Relaxed structures: P6/mmm La10Si8O3(10-10) on Fm-3m HfN(100)

2 cells of La10Si8O3(10-10) on 10 of HfN(100), with [0001] along [001]; the film is strained by +3.1% and −3.2% in the plane and +0.5% along its normal. The learned potential PET-MAD placed the film on the substrate, for up to three pairs of terminations. DFT then relaxed up to 6 Å on each side of the interface, with the rest of the substrate held and the rest of the film rigid, and the same atoms of each slab alone.

The interface (60 Hf, 40 La, 60 N, 12 O and 32 Si atoms), relaxed in r2SCAN+rVV10:
204
Lattice="3.192 3.192 0 -15.9599 15.9599 0 0 0 44.8" pbc="T T F"
N -3.185 3.192 6.781
N 0.007 3.192 6.781
N -6.377 6.384 6.781
N -3.185 6.384 6.781
N -9.569 9.576 6.781
N -6.377 9.576 6.781
N -12.761 12.768 6.781
N -9.569 12.768 6.781
N -15.953 15.96 6.781
N -12.761 15.96 6.781
Hf -1.591 1.596 6.982
Hf -4.783 4.788 6.982
Hf -1.591 4.788 6.982
Hf -7.975 7.98 6.982
Hf -4.783 7.98 6.982
Hf -11.167 11.172 6.982
Hf -7.975 11.172 6.982
Hf -14.359 14.364 6.982
Hf -11.167 14.364 6.982
Hf -14.359 17.556 6.982
Hf 0.002 -0.001 9.142
N -1.592 1.595 9.12
Hf -3.19 3.191 9.142
Hf 0.002 3.191 9.142
N -4.784 4.787 9.12
N -1.592 4.787 9.12
Hf -6.382 6.383 9.142
Hf -3.19 6.383 9.142
N -7.976 7.979 9.12
N -4.784 7.979 9.12
Hf -9.574 9.575 9.142
Hf -6.382 9.575 9.142
N -11.168 11.171 9.12
N -7.976 11.171 9.12
Hf -12.766 12.767 9.142
Hf -9.574 12.767 9.142
N -14.36 14.363 9.12
N -11.168 14.363 9.12
Hf -12.766 15.959 9.142
N -14.36 17.555 9.12
N 0 0 11.393
Hf -1.596 1.596 11.393
Hf 1.596 1.596 11.393
N -3.192 3.192 11.393
N 0 3.192 11.393
Hf -4.788 4.788 11.393
Hf -1.596 4.788 11.393
N -6.384 6.384 11.393
N -3.192 6.384 11.393
Hf -7.98 7.98 11.393
Hf -4.788 7.98 11.393
N -9.576 9.576 11.393
N -6.384 9.576 11.393
Hf -11.172 11.172 11.393
Hf -7.98 11.172 11.393
N -12.768 12.768 11.393
N -9.576 12.768 11.393
Hf -14.364 14.364 11.393
Hf -11.172 14.364 11.393
N -12.768 15.96 11.393
N -1.598 1.604 13.582
Hf -3.188 3.195 13.639
N -4.78 4.785 13.58
N -1.592 4.791 13.608
N -7.974 7.98 13.6
N -4.791 7.987 13.607
N -11.169 11.175 13.636
N -7.984 11.18 13.63
N -14.364 14.371 13.599
N -11.163 14.36 13.628
N -14.356 17.553 13.607
Hf -0.006 0.012 13.669
Hf 0.014 3.185 13.656
Hf -6.371 6.376 13.668
Hf -3.198 6.396 13.656
Hf -9.587 9.591 13.69
Hf -6.381 9.578 13.693
Hf -12.753 12.758 13.693
Hf -9.573 12.772 13.662
Hf -12.765 15.963 13.697
Hf -1.604 1.618 15.826
Hf -4.765 4.779 15.823
Hf 1.579 1.625 15.886
Hf -1.589 4.796 15.876
Hf -7.991 7.996 15.871
Hf -4.755 7.957 15.884
Hf -11.167 11.18 15.94
Hf -8 11.206 15.938
Hf -11.137 14.345 15.933
Hf -14.344 14.352 15.873
N -3.184 3.199 15.962
N -0.002 3.21 15.971
N -6.378 6.388 16.003
N -3.173 6.38 15.973
N -9.572 9.585 15.993
N -6.381 9.58 15.953
N -12.756 12.771 16.005
N -9.569 12.776 16.013
N -15.952 15.964 16.004
N -12.762 15.963 15.966
N -1.601 1.621 17.941
N -4.764 4.782 17.937
N -1.585 4.798 18.143
N -7.96 7.965 18.099
Hf -6.315 9.506 18.066
N -11.163 11.183 18.102
N -14.371 14.381 18.1
Hf -12.823 16.019 18.08
N 1.59 1.615 18.201
Hf 0 3.211 18.238
Hf -3.173 6.383 18.244
N -4.767 7.969 18.209
Hf -9.594 9.618 18.23
N -7.942 11.158 18.221
Hf -12.727 12.752 18.245
N -11.183 14.4 18.234
Hf -0.012 0.026 18.258
Hf -3.186 3.206 18.254
Hf -6.349 6.361 18.26
Hf -9.58 12.767 18.801
Si -1.659 1.692 20.142
Si -4.688 4.722 20.186
La -1.566 4.798 20.875
Si -10.262 10.384 20.872
La -7.264 10.583 20.9
Si -11.963 12.088 20.902
La 1.342 1.899 21.024
La -4.487 7.726 21.042
La -11.805 15.12 21.015
Si -7.326 7.399 22.046
Si -14.933 15.01 22.006
La -9.463 12.774 22.783
La -1.306 1.383 23.52
O 0.759 2.513 23.61
La -4.958 5.046 23.582
La -9.132 9.232 23.627
O -3.859 7.142 23.734
La -13.037 13.144 23.725
O -7.815 11.106 23.86
O -11.718 15.015 23.854
La -5.498 8.784 24.429
La -13.509 16.797 24.395
Si -3.14 3.21 25.261
Si -11.157 11.258 25.263
Si -0.067 0.15 26.324
La -0.083 3.349 26.333
Si -6.331 6.437 26.345
Si -8.047 8.13 26.324
La -8.063 11.329 26.333
Si -14.31 14.418 26.345
La -3.107 6.413 26.455
La -11.086 14.393 26.455
Si -0.949 1.015 28.409
La -3.158 3.259 28.376
Si -5.478 5.593 28.404
La -5.592 8.88 28.409
Si -8.929 8.995 28.409
La -11.138 11.239 28.376
Si -13.458 13.573 28.404
La -13.572 16.86 28.409
O -1.817 5.11 28.48
O -9.796 13.09 28.48
La -3.081 6.385 30.332
La -11.061 14.365 30.332
Si -0.068 0.151 30.487
La -0.109 3.374 30.46
Si -6.33 6.432 30.474
Si -8.048 8.131 30.487
La -8.089 11.354 30.46
Si -14.31 14.412 30.474
Si -3.199 3.293 31.584
Si -11.179 11.273 31.584
La -5.517 8.802 32.427
La -13.497 16.782 32.427
La -5.118 5.213 33.117
La -13.098 13.193 33.117
La -1.132 1.225 33.202
O 0.207 3.078 33.189
O -3.782 7.067 33.236
La -9.112 9.204 33.202
O -7.772 11.057 33.189
O -11.762 15.047 33.236
La -1.507 4.795 33.929
La -9.487 12.775 33.929
Si -7.207 7.296 34.786
Si -15.187 15.276 34.786
Si -4.022 4.107 35.834
Si -12.002 12.087 35.834
Si -2.311 2.405 35.91
La -4.138 7.427 35.934
Si -10.291 10.385 35.91
La -12.118 15.407 35.934
La 0.941 2.346 36.082
La -7.039 10.326 36.082
O -5.57 8.855 37.483
O -13.55 16.835 37.483
La -1.598 4.887 37.847
La -9.578 12.867 37.847
Si -4.854 4.95 37.858
Si -12.834 12.93 37.858
Si -1.523 1.617 37.973
Si -9.503 9.597 37.973
La -7.135 7.232 38.082
La -15.114 15.212 38.082

The strained slab of P6/mmm La10Si8O3(10-10) alone (40 La, 12 O and 32 Si atoms), relaxed in r2SCAN+rVV10:
84
Lattice="3.192 3.192 0 -15.9599 15.9599 0 0 0 30.24" pbc="T T F"
La 1.264 2.621 6.517
La -3.729 7.619 6.533
La -6.716 10.601 6.52
La -11.711 15.6 6.53
Si -1.982 2.676 6.592
Si -3.682 4.379 6.605
Si -9.963 10.658 6.596
Si -11.663 12.36 6.602
Si -6.823 7.518 7.334
Si -14.802 15.498 7.336
La -1.226 5.114 8.314
La -9.216 13.103 8.314
O 1.04 2.844 8.932
O -3.512 7.404 8.925
O -6.935 10.819 8.937
O -11.486 15.378 8.921
La -0.882 1.573 9.223
La -8.864 9.555 9.223
La -4.761 5.462 9.26
La -12.743 13.443 9.259
La -5.217 9.106 9.858
La -13.197 17.086 9.859
Si -2.818 3.514 10.822
Si -10.799 11.495 10.822
Si 0.301 0.384 11.904
La 0.285 3.583 11.913
Si -5.962 6.671 11.925
Si -7.678 8.364 11.904
La -7.695 11.563 11.913
Si -13.942 14.651 11.925
La -2.738 6.647 12.034
La -10.718 14.627 12.034
Si -0.58 1.249 13.989
La -2.789 3.492 13.956
Si -5.109 5.826 13.984
La -5.223 9.113 13.988
Si -8.56 9.229 13.989
La -10.769 11.472 13.956
Si -13.089 13.806 13.984
La -13.203 17.093 13.988
O -1.448 5.344 14.06
O -9.428 13.324 14.06
La -2.712 6.619 15.912
La -10.692 14.598 15.912
La 0.26 3.607 16.04
La -7.72 11.587 16.04
Si 0.3 0.384 16.067
Si -5.962 6.666 16.054
Si -7.679 8.364 16.067
Si -13.942 14.646 16.054
Si -2.83 3.526 17.163
Si -10.81 11.506 17.163
La -5.148 9.036 18.007
La -13.128 17.015 18.007
La -4.75 5.446 18.696
La -12.73 13.426 18.696
La -0.763 1.458 18.782
O 0.576 3.311 18.769
O -3.413 7.301 18.816
La -8.743 9.438 18.782
O -7.404 11.291 18.769
O -11.393 15.28 18.816
La -1.138 5.028 19.509
La -9.118 13.008 19.509
Si -6.839 7.529 20.365
Si -14.819 15.509 20.365
Si -3.654 4.34 21.413
Si -11.634 12.32 21.413
Si -1.943 2.638 21.489
La -3.77 7.661 21.513
Si -9.922 10.618 21.489
La -11.75 15.641 21.513
La 1.31 2.579 21.662
La -6.67 10.559 21.662
O -5.202 9.088 23.062
O -13.182 17.068 23.062
La -1.23 5.121 23.427
Si -4.486 5.184 23.438
La -9.21 13.101 23.427
Si -12.466 13.164 23.438
Si -1.155 1.851 23.553
Si -9.134 9.831 23.553
La -6.766 7.465 23.661
La -14.746 15.445 23.661

The interface (60 Hf, 40 La, 60 N, 12 O and 32 Si atoms), relaxed in r2SCAN+rVV10:
204
Lattice="3.192 3.192 0 -15.9599 15.9599 0 0 0 44.8" pbc="T T F"
N -3.185 3.192 6.829
N 0.007 3.192 6.829
N -6.377 6.384 6.829
N -3.185 6.384 6.829
N -9.569 9.576 6.829
N -6.377 9.576 6.829
N -12.761 12.768 6.829
N -9.569 12.768 6.829
N -15.953 15.96 6.829
N -12.761 15.96 6.829
Hf -1.591 1.596 7.03
Hf -4.783 4.788 7.03
Hf -1.591 4.788 7.03
Hf -7.975 7.98 7.03
Hf -4.783 7.98 7.03
Hf -11.167 11.172 7.03
Hf -7.975 11.172 7.03
Hf -14.359 14.364 7.03
Hf -11.167 14.364 7.03
Hf -14.359 17.556 7.03
Hf 0.002 -0.001 9.19
N -1.592 1.595 9.168
Hf -3.19 3.191 9.19
Hf 0.002 3.191 9.19
N -4.784 4.787 9.168
N -1.592 4.787 9.168
Hf -6.382 6.383 9.19
Hf -3.19 6.383 9.19
N -7.976 7.979 9.168
N -4.784 7.979 9.168
Hf -9.574 9.575 9.19
Hf -6.382 9.575 9.19
N -11.168 11.171 9.168
N -7.976 11.171 9.168
Hf -12.766 12.767 9.19
Hf -9.574 12.767 9.19
N -14.36 14.363 9.168
N -11.168 14.363 9.168
Hf -12.766 15.959 9.19
N -14.36 17.555 9.168
N 0 0 11.441
Hf -1.596 1.596 11.441
Hf 1.596 1.596 11.441
N -3.192 3.192 11.441
N 0 3.192 11.441
Hf -4.788 4.788 11.441
Hf -1.596 4.788 11.441
N -6.384 6.384 11.441
N -3.192 6.384 11.441
Hf -7.98 7.98 11.441
Hf -4.788 7.98 11.441
N -9.576 9.576 11.441
N -6.384 9.576 11.441
Hf -11.172 11.172 11.441
Hf -7.98 11.172 11.441
N -12.768 12.768 11.441
N -9.576 12.768 11.441
Hf -14.364 14.364 11.441
Hf -11.172 14.364 11.441
N -12.768 15.96 11.441
N -1.59 1.589 13.636
N -1.6 4.791 13.637
N -7.981 7.981 13.634
N -4.786 7.979 13.639
N -7.983 11.175 13.641
N -14.372 14.372 13.638
N -11.17 14.361 13.638
Hf -0.001 0.001 13.73
N 1.595 1.597 13.678
Hf -3.182 3.181 13.732
Hf 0.005 3.186 13.72
Hf -6.383 6.383 13.704
Hf -3.198 6.39 13.745
N -1.592 7.975 13.65
Hf -9.578 9.578 13.705
Hf -6.385 9.576 13.719
N -11.178 11.177 13.653
Hf -12.78 12.78 13.733
Hf -9.572 12.763 13.746
Hf -12.775 15.966 13.722
Hf -1.571 1.571 15.904
Hf -1.557 4.749 15.901
Hf -4.806 4.806 15.935
Hf -7.981 7.981 15.908
Hf -4.795 7.987 15.901
Hf -11.156 11.156 15.94
Hf -7.974 11.166 15.905
Hf -14.394 14.394 15.907
Hf -11.216 14.408 15.904
Hf 1.593 1.599 15.983
N -3.194 3.194 15.989
N -6.391 6.391 16.036
N -3.18 6.372 16.02
N -9.571 9.571 16.038
N -6.384 9.577 15.993
N -12.769 12.769 15.991
N -9.591 12.783 16.019
N -0.002 0.002 16.099
N 0.015 3.177 16.094
N -12.789 15.98 16.095
N -1.598 1.598 18.048
Hf -3.134 3.134 18.095
Hf -3.203 6.395 18.112
N -7.98 7.979 18.132
N -4.781 7.972 18.134
Hf -6.383 9.575 18.084
N -7.988 11.18 18.139
Hf -12.83 12.829 18.101
Hf -9.569 12.76 18.11
N -14.367 14.367 18.053
N -1.592 4.784 18.191
N -11.182 14.373 18.189
N 1.59 1.602 18.318
N -4.766 4.766 18.261
N -11.194 11.193 18.26
Hf -0.008 0.007 18.4
Hf -0.022 3.214 18.45
Hf -6.397 6.397 18.415
Hf -9.561 9.561 18.423
Hf -12.756 15.948 18.445
Si -1.561 1.561 20.622
Si -14.428 14.428 20.579
La -4.204 4.205 20.908
La -11.71 11.71 20.883
La 1.581 1.611 21.113
Si -6.336 6.337 21.122
Si -9.613 9.614 21.148
La -6.395 9.587 21.324
O -10.299 13.492 21.49
O -2.448 5.641 21.558
La -11.761 14.954 22.692
La -1.022 4.215 22.895
Si -0.896 0.896 23.017
La -3.863 7.055 23.037
Si -15.058 15.059 22.979
La -8.933 12.126 23.108
Si -7.128 7.129 23.188
Si -8.831 8.832 23.228
Si -3.997 3.998 24.246
Si -12.031 12.032 24.202
La -14.29 17.482 25.016
La -6.333 9.526 25.1
O -0.624 3.815 25.83
La 1.229 5.154 25.843
La -5.949 5.95 25.757
O -8.603 11.795 25.83
La -6.751 13.134 25.843
La -13.929 13.93 25.757
O -4.613 7.804 25.877
O -12.593 15.784 25.877
La -2.354 5.549 26.566
La -10.334 13.529 26.566
Si -0.048 0.052 27.41
Si -8.028 8.032 27.41
Si -3.172 3.185 28.516
La -4.904 8.077 28.504
Si -1.696 8.07 28.495
Si -11.152 11.165 28.516
Si -9.676 16.05 28.495
La -12.884 16.057 28.504
La 0.052 3.161 28.625
La -7.927 11.141 28.625
La 0.001 0.006 30.547
La -7.979 7.986 30.547
Si -2.319 2.34 30.575
La -2.433 5.627 30.579
Si -2.578 8.934 30.579
Si -10.299 10.32 30.575
La -10.413 13.607 30.579
Si -10.558 16.914 30.579
O 1.342 1.858 30.651
O -6.638 9.838 30.651
La 0.078 3.132 32.503
La -7.902 11.112 32.503
Si -3.171 3.179 32.645
La -4.93 8.101 32.63
Si -11.151 11.159 32.645
La -12.91 16.081 32.63
Si -1.697 8.07 32.658
Si -9.677 16.05 32.658
Si 3.154 3.224 33.764
Si -4.826 11.204 33.764
La -2.436 5.623 34.664
La -10.416 13.603 34.664
La 1.213 5.165 35.277
La -2.892 9.265 35.293
La -6.767 13.145 35.277
La -10.872 17.245 35.293
O -0.705 3.892 35.627
O -4.219 7.401 35.614
O -8.685 11.872 35.627
O -12.199 15.381 35.614
La 1.58 1.609 36.297
La -6.4 9.589 36.297
Si -0.851 7.222 37.136
Si -8.831 15.202 37.136
Si 2.303 4.076 37.947
Si -5.677 12.056 37.947
La -0.943 4.125 37.964
La -3.937 7.119 37.983
Si -3.965 10.341 38.001
La -8.924 12.104 37.964
La -11.917 15.099 37.983
Si -11.945 18.321 38.001

The strained slab of P6/mmm La10Si8O3(10-10) alone (40 La, 12 O and 32 Si atoms), relaxed in r2SCAN+rVV10:
84
Lattice="3.192 3.192 0 -15.9599 15.9599 0 0 0 30.24" pbc="T T F"
La -3.971 3.974 6.532
La -11.952 11.954 6.532
Si -6.311 6.313 6.707
Si -14.291 14.293 6.707
La 1.574 1.619 6.788
Si -1.708 1.708 6.803
La -6.406 9.6 6.787
Si -9.688 9.688 6.803
O -2.404 5.598 7.16
O -10.384 13.577 7.16
La -3.856 7.049 8.569
La -11.836 15.029 8.569
La -0.969 4.161 8.692
La -8.949 12.141 8.693
Si -0.855 0.858 8.824
Si -7.12 7.122 8.764
Si -8.835 8.838 8.824
Si -15.1 15.102 8.764
Si -4.022 4.025 9.888
Si -12.002 12.005 9.888
La -6.328 9.521 10.762
La -14.308 17.501 10.762
La -5.943 5.944 11.433
La -13.923 13.924 11.433
La -1.957 1.956 11.519
O -0.617 3.809 11.506
La -9.937 9.936 11.519
O -8.597 11.789 11.506
O -4.606 7.799 11.552
O -12.586 15.779 11.552
La -2.348 5.544 12.241
La -10.328 13.524 12.241
Si -0.041 0.047 13.085
Si -8.021 8.027 13.085
Si -3.165 3.179 14.191
La -4.898 8.071 14.179
Si -1.69 8.064 14.17
Si -11.145 11.159 14.191
Si -9.67 16.044 14.17
La -12.878 16.051 14.179
La 0.059 3.155 14.301
La -7.921 11.135 14.301
La -7.972 7.981 16.222
La -15.952 15.96 16.222
O 1.349 1.852 16.326
Si -2.312 2.335 16.25
La -2.426 5.621 16.254
Si -2.571 8.929 16.255
O -6.631 9.832 16.326
Si -10.292 10.314 16.25
La -10.406 13.601 16.254
Si -10.551 16.909 16.255
La 0.085 3.127 18.178
La -7.895 11.107 18.178
Si -3.165 3.174 18.32
La -4.923 8.095 18.306
Si -1.691 8.065 18.333
Si -11.145 11.154 18.32
Si -9.671 16.044 18.333
La -12.903 16.075 18.306
Si 3.16 3.219 19.439
Si -4.82 11.199 19.439
La -2.429 5.617 20.34
La -10.409 13.597 20.34
La 1.22 5.159 20.952
La -2.885 9.259 20.968
La -6.76 13.139 20.952
La -10.866 17.239 20.968
O -0.699 3.886 21.303
O -4.212 7.395 21.29
O -8.679 11.866 21.303
O -12.192 15.375 21.29
La 1.586 1.603 21.973
La -6.394 9.583 21.973
Si -0.845 7.216 22.811
Si -8.824 15.196 22.811
La -0.937 4.119 23.639
Si 2.309 4.071 23.622
La -8.917 12.099 23.639
Si -5.671 12.051 23.622
La -3.93 7.113 23.658
Si -3.959 10.335 23.676
La -11.91 15.093 23.658
Si -11.939 18.315 23.676

The interface (60 Hf, 40 La, 60 N, 12 O and 32 Si atoms), relaxed in r2SCAN+rVV10:
204
Lattice="3.192 3.192 0 -15.9599 15.9599 0 0 0 46.08" pbc="T T F"
N -3.185 3.192 6.876
N 0.007 3.192 6.876
N -6.377 6.384 6.876
N -3.185 6.384 6.876
N -9.569 9.576 6.876
N -6.377 9.576 6.876
N -12.761 12.768 6.876
N -9.569 12.768 6.876
N -15.953 15.96 6.876
N -12.761 15.96 6.876
Hf -1.591 1.596 7.077
Hf -4.783 4.788 7.077
Hf -1.591 4.788 7.077
Hf -7.975 7.98 7.077
Hf -4.783 7.98 7.077
Hf -11.167 11.172 7.077
Hf -7.975 11.172 7.077
Hf -14.359 14.364 7.077
Hf -11.167 14.364 7.077
Hf -14.359 17.556 7.077
Hf 0.002 -0.001 9.236
N -1.592 1.595 9.215
Hf -3.19 3.191 9.236
Hf 0.002 3.191 9.236
N -4.784 4.787 9.215
N -1.592 4.787 9.215
Hf -6.382 6.383 9.236
Hf -3.19 6.383 9.236
N -7.976 7.979 9.215
N -4.784 7.979 9.215
Hf -9.574 9.575 9.236
Hf -6.382 9.575 9.236
N -11.168 11.171 9.215
N -7.976 11.171 9.215
Hf -12.766 12.767 9.236
Hf -9.574 12.767 9.236
N -14.36 14.363 9.215
N -11.168 14.363 9.215
Hf -12.766 15.959 9.236
N -14.36 17.555 9.215
N 0 0 11.488
Hf -1.596 1.596 11.488
Hf 1.596 1.596 11.488
N -3.192 3.192 11.488
N 0 3.192 11.488
Hf -4.788 4.788 11.488
Hf -1.596 4.788 11.488
N -6.384 6.384 11.488
N -3.192 6.384 11.488
Hf -7.98 7.98 11.488
Hf -4.788 7.98 11.488
N -9.576 9.576 11.488
N -6.384 9.576 11.488
Hf -11.172 11.172 11.488
Hf -7.98 11.172 11.488
N -12.768 12.768 11.488
N -9.576 12.768 11.488
Hf -14.364 14.364 11.488
Hf -11.172 14.364 11.488
N -12.768 15.96 11.488
N -1.599 4.791 13.645
N -1.594 1.594 13.66
N 1.592 1.6 13.666
N -4.796 4.796 13.659
Hf -3.192 6.385 13.743
N -7.983 7.983 13.708
N -4.801 7.993 13.693
N -11.182 11.182 13.695
N -7.98 11.172 13.686
N -14.358 14.358 13.69
N -11.172 14.364 13.716
Hf -0.005 0.005 13.766
Hf -3.189 3.189 13.756
Hf -0.006 3.197 13.767
Hf -6.392 6.392 13.767
Hf -9.583 9.583 13.813
Hf -6.399 9.591 13.804
Hf -12.765 12.765 13.804
Hf -9.568 12.76 13.82
Hf -12.77 15.962 13.786
Hf -1.618 1.618 15.908
Hf 1.57 1.621 15.919
Hf -4.785 4.784 15.893
Hf -1.579 4.771 15.879
N -0.026 0.026 16.045
N -6.384 6.384 16.044
N -3.189 6.381 15.957
Hf -7.987 7.986 16.007
Hf -4.798 7.989 15.963
Hf -11.168 11.168 15.992
Hf -7.987 11.179 15.982
Hf -14.397 14.397 15.963
Hf -11.183 14.375 16.02
N -3.199 3.199 16.076
N -0.009 3.2 16.092
N -6.385 9.576 16.129
N -12.786 12.786 16.102
N -12.786 15.978 16.057
N -9.578 9.578 16.179
N -9.588 12.78 16.151
Hf -3.122 6.314 18.021
N -1.59 4.782 18.131
Hf -0.092 0.092 18.169
N 1.533 1.659 18.21
Hf -3.204 3.204 18.217
Hf -0.034 3.226 18.238
N -4.752 4.752 18.159
N -4.746 7.938 18.233
N -7.982 11.174 18.246
N -14.447 14.447 18.246
Hf -12.878 16.07 18.191
N -1.642 1.642 18.252
Hf -6.333 6.333 18.267
Hf -9.578 9.578 18.338
Hf -6.395 9.586 18.302
N -11.189 11.189 18.291
Hf -9.536 12.728 18.298
Hf -12.825 12.825 18.337
N -11.203 14.395 18.311
N -7.942 7.942 18.358
O -6.115 6.115 20.366
O -13.141 13.141 20.448
La -3.995 7.187 20.724
La -11.315 14.507 20.852
La -14.975 14.975 21.093
La -4.487 10.87 21.219
Si -1.857 5.05 21.814
La -1.849 1.849 22.216
Si -9.576 12.767 22.188
La -6.654 13.036 22.543
Si 1.359 1.832 22.879
Si -12.9 16.091 23.048
Si -5.09 8.281 23.132
Si -6.756 9.946 23.127
La -5.022 5.023 23.261
La -12.88 12.881 23.349
Si 0.405 2.78 24.945
La -1.819 5.012 24.893
Si -4.204 7.399 25.125
Si -7.637 10.819 25.143
La -9.794 12.987 25.092
Si -12.144 15.34 25.14
La -12.265 18.648 25.057
O -3.844 3.846 25.227
La -4.324 10.705 25.153
O -11.763 11.764 25.366
La -4.972 4.989 27.035
La -12.952 12.969 27.035
Si 1.233 1.947 27.19
La 1.192 5.169 27.163
Si -5.029 8.228 27.177
Si -6.747 9.927 27.19
La -6.788 13.149 27.163
Si -13.009 16.208 27.177
Si -1.898 5.089 28.287
Si -9.878 13.069 28.287
La -4.216 10.598 29.13
La -12.196 18.578 29.13
La -3.817 7.008 29.819
La -11.797 14.988 29.819
La 0.169 3.02 29.905
O 1.508 4.873 29.892
O -2.481 8.863 29.939
La -7.811 11 29.905
O -6.471 12.853 29.892
O -10.461 16.843 29.939
La -3.414 3.416 30.628
La -11.394 11.396 30.628
Si -5.896 9.091 31.472
Si -13.876 17.07 31.472
Si -1.04 4.243 32.578
Si -2.756 5.936 32.557
La -2.772 9.135 32.566
Si -9.02 12.223 32.578
Si -10.736 13.916 32.557
La -10.752 17.115 32.566
La -1.008 1.027 32.687
La -8.988 9.007 32.687
O -7.78 7.787 34.504
La -5.817 9.016 34.537
O -15.76 15.767 34.504
La -13.797 16.996 34.537
Si -0.19 3.389 34.605
Si -8.17 11.369 34.605
La -3.483 3.486 34.658
Si -3.599 6.782 34.727
La -11.463 11.466 34.658
Si -11.579 14.762 34.727
La -0.941 0.949 36.487
La -8.921 8.929 36.487
Si -0.995 4.193 36.721
Si -8.975 12.173 36.721
Si -2.717 5.905 36.846
Si -10.697 13.885 36.846
La -5.971 5.974 36.889
La -13.951 13.954 36.889
Si -5.855 9.042 37.571
Si -13.835 17.022 37.571
La -3.244 3.245 38.519
La -11.224 11.225 38.519
O -1.627 1.632 39.138
O -9.607 9.612 39.138
La 0.438 2.762 39.279
La -7.542 10.742 39.279

The strained slab of P6/mmm La10Si8O3(10-10) alone (40 La, 12 O and 32 Si atoms), relaxed in r2SCAN+rVV10:
84
Lattice="3.192 3.192 0 -15.9599 15.9599 0 0 0 32" pbc="T T F"
La -3.588 6.782 6.528
La -11.569 14.762 6.527
O -5.628 5.629 6.858
O -13.608 13.61 6.858
La -7.275 7.276 7.347
La -15.256 15.256 7.347
Si -1.928 5.121 8.258
Si -9.909 13.102 8.258
La 1.214 5.168 8.97
La -6.766 13.148 8.97
Si 1.239 1.952 9.052
Si -6.74 9.931 9.052
Si -5.025 8.218 9.151
Si -13.005 16.198 9.151
La -5.006 5.008 9.356
La -12.986 12.988 9.355
Si 0.32 2.865 11.151
La -1.883 5.076 11.236
La -4.325 10.708 11.203
Si -7.66 10.845 11.151
La -9.863 13.056 11.236
La -12.305 18.688 11.203
Si -4.231 7.428 11.266
Si -12.211 15.408 11.266
O -3.783 3.783 11.497
O -11.762 11.763 11.498
La -5.024 5.041 13.161
La -13.004 13.021 13.161
Si 1.181 1.999 13.316
La 1.14 5.222 13.289
Si -5.081 8.28 13.303
Si -6.799 9.979 13.316
La -6.84 13.202 13.289
Si -13.061 16.26 13.303
Si -1.95 5.141 14.412
Si -9.929 13.121 14.412
La -4.268 10.65 15.256
La -12.248 18.63 15.256
La -3.869 7.061 15.945
La -11.849 15.041 15.945
La 0.117 3.073 16.031
O 1.457 4.926 16.018
La -7.863 11.053 16.031
O -6.523 12.906 16.018
O -2.533 8.915 16.065
O -10.513 16.895 16.065
La -3.466 3.468 16.753
La -11.446 11.448 16.753
Si -5.947 9.143 17.598
Si -13.928 17.123 17.598
Si -1.091 4.296 18.703
Si -2.808 5.988 18.682
La -2.824 9.188 18.691
Si -9.072 12.275 18.703
Si -10.788 13.968 18.682
La -10.804 17.167 18.691
La -1.059 1.08 18.813
La -9.039 9.06 18.813
O -7.831 7.839 20.629
O -15.811 15.819 20.629
Si -0.242 3.442 20.73
La -5.869 9.068 20.662
Si -8.222 11.421 20.73
La -13.849 17.048 20.662
La -3.535 3.539 20.784
La -11.515 11.518 20.784
Si -3.651 6.835 20.852
Si -11.631 14.814 20.852
La -0.993 1.001 22.612
La -8.973 8.981 22.612
Si -1.047 4.245 22.846
Si -9.027 12.225 22.846
La -6.022 6.026 23.015
Si -2.769 5.957 22.972
Si -10.749 13.937 22.972
La -14.002 14.006 23.015
Si -5.907 9.094 23.697
Si -13.886 17.074 23.697
La -3.296 3.297 24.644
La -11.276 11.277 24.644
O -1.679 1.685 25.264
O -9.659 9.664 25.264
La 0.386 2.815 25.404
La -7.594 10.795 25.404
